Relaxed structures from a DFT study of the gas-phase oxidative addition Ir(EtCp) + H2 → IrH2(EtCp)

They can include metastable forms and fragments. Learned potentials proposed many of the starting structures.

A free molecule (7 C, 11 H and 1 Ir atoms, singlet), relaxed in ωB97X-D3(BJ):
19
pbc="F F F"
Ir 0.559 -1.206 1.007
C 1.294 1.134 -1.707
H 0.768 0.647 -2.544
H 2.055 0.434 -1.331
H 1.804 2.023 -2.11
C 0.331 1.528 -0.591
H -0.437 2.222 -0.978
H 0.871 2.07 0.202
C -0.381 0.368 0.048
C -0.934 0.364 1.399
H -0.795 1.149 2.14
C -1.584 -0.867 1.587
H -2.041 -1.217 2.512
C -1.545 -1.608 0.336
H -1.97 -2.599 0.178
C -0.87 -0.834 -0.623
H -0.68 -1.11 -1.658
H 1.753 -0.706 1.966
H 1.801 -1.791 0.167
